Relaxed surfaces of SiCo2Fe (F-43m)

Miller indices refer to the conventional cell with roughly a = 5.6 Å. A slab's termination, or an adsorbate's site, needn't be the most stable one. Unless it was free, the lattice is the bulk crystal's, which may come from another functional.

A (110) slab (12 Co, 6 Fe and 6 Si atoms, net moment 33.7 μB), relaxed in r2SCAN:
24
Lattice="3.9469 0 0 0 5.5818 0 0 0 24.0073" pbc="T T F"
Si 0 0.079 7.03
Fe 1.973 4.219 6.964
Co 1.973 1.413 7.121
Co 0 2.792 7.14
Si 1.973 2.782 9.031
Co 0 4.192 9.036
Co 1.973 5.556 9.018
Fe 0 1.373 9.081
Co 1.973 1.372 11.003
Co 0 2.778 11.022
Fe 1.973 4.167 11.019
Si 0 5.557 11.043
Fe 0 1.376 12.988
Si 1.973 2.766 12.964
Co 0 4.163 13.004
Co 1.973 5.569 12.985
Fe 1.973 4.164 14.926
Co 1.973 1.402 14.971
Co 0 2.765 14.989
Si 0 5.573 14.977
Co 1.973 0.001 16.867
Co 0 4.204 16.886
Fe 0 1.428 17.044
Si 1.973 2.87 16.977

A (331) slab (16 Co, 8 Fe and 8 Si atoms, net moment 45.1 μB), relaxed in r2SCAN with the first 12 atoms held:
32
Lattice="3.9469 0 0 1.9735 8.6021 0 0 0 24.0643" pbc="T T F"
Co 1.973 7.697 10.271
Si 3.947 6.338 10.592
Fe 1.973 4.98 10.912
Co 3.947 3.622 11.232
Co 1.973 2.264 11.552
Si 3.947 0.905 11.872
Fe 3.947 8.149 12.192
Co 1.973 6.791 12.512
Co 3.947 5.433 12.832
Si 1.973 4.075 13.153
Fe 3.947 2.716 13.473
Co 1.973 1.358 13.793
Fe 1.973 4.041 7.171
Co 3.947 2.618 7.521
Co 1.973 1.337 7.797
Si 3.947 0.038 7.981
Fe 3.947 7.251 8.223
Co 1.973 5.936 8.645
Co 3.947 4.571 8.874
Si 1.973 3.153 9.353
Fe 3.947 1.797 9.677
Co 1.973 0.413 9.961
Co 3.947 0.021 14.102
Si 3.947 7.252 14.411
Fe 1.973 5.9 14.663
Co 3.947 4.474 15.23
Co 1.973 3.19 15.434
Si 3.947 1.871 15.718
Fe 1.973 0.532 16.095
Co 1.973 7.735 16.257
Co 3.947 6.415 16.551
Si 1.973 5.156 16.838

A (111) slab (16 Co, 8 Fe and 8 Si atoms, net moment 45.2 μB), relaxed in r2SCAN with the first 10 atoms held:
32
Lattice="3.9469 0 0 0 6.8363 0 0 0 27.0306" pbc="T T F"
Co 0 0 11.904
Co 1.973 3.418 11.904
Si 0 2.279 12.71
Si 1.973 5.697 12.71
Fe 1.973 1.139 13.515
Fe 0 4.558 13.515
Co 0 0 14.321
Co 1.973 3.418 14.321
Co 0 2.279 15.127
Co 1.973 5.697 15.127
Fe 0 0.049 7.177
Co 0 2.35 7.977
Co 1.973 5.672 7.95
Co 1.973 1.086 8.502
Co 0 4.599 8.667
Si 1.973 3.406 9.208
Si 0 0.007 9.572
Fe 0 2.312 10.273
Fe 1.973 5.659 10.3
Co 1.973 1.154 11.04
Co 0 4.55 11.114
Si 1.973 1.151 15.956
Si 0 4.546 15.974
Fe 0 0.029 16.732
Fe 1.973 3.388 16.723
Co 1.973 5.683 17.44
Co 0 2.311 17.716
Co 1.973 1.107 18.392
Co 0 4.592 18.416
Si 0 0.085 19.114
Si 1.973 3.338 19.067
Fe 1.973 5.66 19.742

A (100) slab (16 Co, 8 Fe and 8 Si atoms, net moment 45.1 μB), relaxed in r2SCAN with the first 12 atoms held:
32
Lattice="3.9469 0 0 0 7.8939 0 0 0 25.3036" pbc="T T F"
Fe 1.973 0 11.256
Co 0 1.973 11.256
Fe 1.973 3.947 11.256
Co 0 5.92 11.256
Si 0 0 12.652
Co 1.973 1.973 12.652
Si 0 3.947 12.652
Co 1.973 5.92 12.652
Co 1.973 0 14.047
Fe 0 1.973 14.047
Co 1.973 3.947 14.047
Fe 0 5.92 14.047
Si 0 0 7.268
Co 1.973 1.157 7.844
Co 1.973 6.736 7.844
Fe 0 2.349 8.217
Fe 0 5.543 8.213
Co 1.973 3.946 8.42
Co 0 7.892 9.646
Si 1.973 1.99 9.923
Co 0 3.948 9.93
Si 1.973 5.905 9.923
Si 1.973 2.081 15.401
Si 1.973 5.85 15.383
Co 0 7.885 15.436
Co 0 3.913 15.674
Co 0 6.035 16.822
Co 0 1.767 16.861
Fe 1.973 0.026 16.981
Co 1.973 2.753 17.616
Fe 1.973 5.216 17.76
Si 0 3.894 18.098

A (110) slab (10 Co, 5 Fe and 5 Si atoms, net moment 23.8 μB), relaxed in RPBE:
20
Lattice="3.982 0 0 0 5.6314 0 0 0 22.104" pbc="T T F"
Si 0 0.079 7.039
Fe 1.991 4.281 7.006
Co 1.991 1.431 7.135
Co 0 2.816 7.086
Co 0 4.205 9.039
Co 1.991 5.583 9.041
Fe 0 1.395 9.082
Si 1.991 2.8 9.07
Co 1.991 1.371 11.052
Co 0 2.799 11.052
Fe 1.991 4.189 11.052
Si 0 5.59 11.052
Fe 0 1.395 13.022
Si 1.991 2.8 13.034
Co 0 4.205 13.065
Co 1.991 5.583 13.063
Co 1.991 1.431 14.969
Co 0 2.816 15.018
Si 0 0.079 15.065
Fe 1.991 4.281 15.098

A (110) slab with C added as an adsorbate (1 C, 20 Co, 10 Fe and 10 Si atoms, net moment 45.9 μB), relaxed in RPBE with the first 24 atoms held:
41
Lattice="3.982 5.6314 0 -3.982 5.6314 0 0 0 22.104" pbc="T T F"
Si 0 0.079 5.789
Co 0 2.816 5.836
Fe -1.991 4.281 5.756
Fe 1.991 4.281 5.756
Si 0 5.711 5.789
Co 0 8.448 5.836
Co -1.991 7.062 5.885
Co 1.991 7.062 5.885
Fe 0 1.395 7.832
Co 0 4.205 7.789
Co -1.991 5.583 7.791
Co 1.991 5.583 7.791
Fe 0 7.026 7.832
Si -1.991 8.431 7.82
Si 1.991 8.431 7.82
Co 0 9.837 7.789
Co 0 2.799 9.802
Fe -1.991 4.189 9.802
Fe 1.991 4.189 9.802
Si 0 5.59 9.802
Co -1.991 7.002 9.802
Co 1.991 7.002 9.802
Co 0 8.431 9.802
Si 0 11.221 9.802
Si -1.975 2.799 11.734
Co 2.01 5.647 11.74
Fe 0.058 1.412 11.829
Co -1.969 5.549 11.772
Fe -0.026 7.044 11.826
Si -1.975 8.434 11.813
Co 0.05 4.179 11.866
Co -0.016 9.814 11.863
Co 1.992 7.143 13.657
Fe -1.996 4.073 13.808
Fe 1.997 4.48 13.806
Si 0.039 5.663 13.84
Si 3.948 5.673 13.841
Co 0.143 2.777 13.909
Co -1.988 6.661 13.894
Co -0.137 8.4 13.906
C -1.987 8.394 14.413

A (110) slab with O added as an adsorbate (20 Co, 10 Fe, 1 O and 10 Si atoms, net moment 47 μB), relaxed in RPBE with the first 24 atoms held:
41
Lattice="3.982 5.6314 0 -3.982 5.6314 0 0 0 22.104" pbc="T T F"
Si 0 0.079 5.789
Co 0 2.816 5.836
Fe -1.991 4.281 5.756
Fe 1.991 4.281 5.756
Si 0 5.711 5.789
Co 0 8.448 5.836
Co -1.991 7.062 5.885
Co 1.991 7.062 5.885
Fe 0 1.395 7.832
Co 0 4.205 7.789
Co -1.991 5.583 7.791
Co 1.991 5.583 7.791
Fe 0 7.026 7.832
Si -1.991 8.431 7.82
Si 1.991 8.431 7.82
Co 0 9.837 7.789
Co 0 2.799 9.802
Fe -1.991 4.189 9.802
Fe 1.991 4.189 9.802
Si 0 5.59 9.802
Co -1.991 7.002 9.802
Co 1.991 7.002 9.802
Co 0 8.431 9.802
Si 0 11.221 9.802
Fe -0.034 1.415 11.802
Si 1.957 2.809 11.795
Co -0.042 4.179 11.838
Co -2.017 5.601 11.793
Co 1.965 5.588 11.805
Fe -0.011 7.043 11.772
Si 1.965 8.428 11.773
Co -0.006 9.822 11.796
Co -2.026 7.008 13.703
Fe 1.939 4.278 13.807
Si 3.96 5.619 13.76
Si -0.023 5.721 13.763
Co 1.954 7.065 13.775
Co -0.122 8.45 13.786
Co 0.038 2.778 13.913
Fe -1.994 4.222 13.875
O -1.527 2.795 14.996

A (110) slab with O added as an adsorbate (20 Co, 10 Fe, 1 O and 10 Si atoms, net moment 47.6 μB), relaxed in RPBE with the first 24 atoms held:
41
Lattice="3.982 5.6314 0 -3.982 5.6314 0 0 0 22.104" pbc="T T F"
Si 0 0.079 5.789
Co 0 2.816 5.836
Fe -1.991 4.281 5.756
Fe 1.991 4.281 5.756
Si 0 5.711 5.789
Co 0 8.448 5.836
Co -1.991 7.062 5.885
Co 1.991 7.062 5.885
Fe 0 1.395 7.832
Co 0 4.205 7.789
Co -1.991 5.583 7.791
Co 1.991 5.583 7.791
Fe 0 7.026 7.832
Si -1.991 8.431 7.82
Si 1.991 8.431 7.82
Co 0 9.837 7.789
Co 0 2.799 9.802
Fe -1.991 4.189 9.802
Fe 1.991 4.189 9.802
Si 0 5.59 9.802
Co -1.991 7.002 9.802
Co 1.991 7.002 9.802
Co 0 8.431 9.802
Si 0 11.221 9.802
Fe 0 1.396 11.781
Co 0 4.213 11.824
Co -2.016 5.549 11.828
Co 2.016 5.549 11.828
Fe 0 7.028 11.771
Si -1.99 8.432 11.769
Si 1.99 8.432 11.769
Co 0 9.821 11.806
Co -1.973 7.086 13.689
Co 1.973 7.086 13.689
Co 0 2.888 13.79
Si 0 5.717 13.803
Co 0 8.393 13.807
Fe -2.001 4.289 13.908
Fe 2.001 4.289 13.908
Si 0 0.359 13.951
O 0 10.121 14.823

A (110) slab with O added as an adsorbate (20 Co, 10 Fe, 1 O and 10 Si atoms, net moment 47.1 μB), relaxed in RPBE with the first 24 atoms held:
41
Lattice="3.982 5.6314 0 -3.982 5.6314 0 0 0 22.104" pbc="T T F"
Si 0 0.079 5.789
Co 0 2.816 5.836
Fe -1.991 4.281 5.756
Fe 1.991 4.281 5.756
Si 0 5.711 5.789
Co 0 8.448 5.836
Co -1.991 7.062 5.885
Co 1.991 7.062 5.885
Fe 0 1.395 7.832
Co 0 4.205 7.789
Co -1.991 5.583 7.791
Co 1.991 5.583 7.791
Fe 0 7.026 7.832
Si -1.991 8.431 7.82
Si 1.991 8.431 7.82
Co 0 9.837 7.789
Co 0 2.799 9.802
Fe -1.991 4.189 9.802
Fe 1.991 4.189 9.802
Si 0 5.59 9.802
Co -1.991 7.002 9.802
Co 1.991 7.002 9.802
Co 0 8.431 9.802
Si 0 11.221 9.802
Si 1.991 8.432 11.745
Fe 0.024 1.424 11.813
Co 0.024 4.173 11.843
Co -1.991 5.564 11.778
Co 1.991 5.625 11.786
Fe -0.024 7.055 11.813
Si -1.991 8.429 11.757
Co -0.024 9.805 11.843
Co 1.991 7.13 13.675
Fe -1.991 4.15 13.784
Fe 1.991 4.37 13.837
Si 0.035 5.666 13.779
Si 3.947 5.666 13.779
Co -1.991 6.801 13.822
Co 0.104 2.786 13.939
Co -0.104 8.417 13.939
O -1.991 8.416 14.871

A (110) slab (20 Co, 10 Fe and 10 Si atoms, net moment 47.3 μB), relaxed in RPBE with the first 24 atoms held:
40
Lattice="3.982 5.6314 0 -3.982 5.6314 0 0 0 22.104" pbc="T T F"
Si 0 0.079 5.789
Co 0 2.816 5.836
Fe -1.991 4.281 5.756
Fe 1.991 4.281 5.756
Si 0 5.711 5.789
Co 0 8.448 5.836
Co -1.991 7.062 5.885
Co 1.991 7.062 5.885
Fe 0 1.395 7.832
Co 0 4.205 7.789
Co -1.991 5.583 7.791
Co 1.991 5.583 7.791
Fe 0 7.026 7.832
Si -1.991 8.431 7.82
Si 1.991 8.431 7.82
Co 0 9.837 7.789
Co 0 2.799 9.802
Fe -1.991 4.189 9.802
Fe 1.991 4.189 9.802
Si 0 5.59 9.802
Co -1.991 7.002 9.802
Co 1.991 7.002 9.802
Co 0 8.431 9.802
Si 0 11.221 9.802
Fe 0 1.393 11.772
Co 0 4.203 11.817
Co -1.992 5.579 11.816
Co 1.992 5.579 11.816
Fe 0 7.024 11.769
Si -1.991 8.429 11.784
Si 1.991 8.429 11.784
Co 0 9.834 11.818
Co -1.992 7.062 13.717
Co 1.992 7.062 13.717
Si 0 0.076 13.813
Co 0 2.814 13.771
Si 0 5.71 13.811
Co 0 8.447 13.768
Fe -1.991 4.277 13.854
Fe 1.991 4.277 13.854
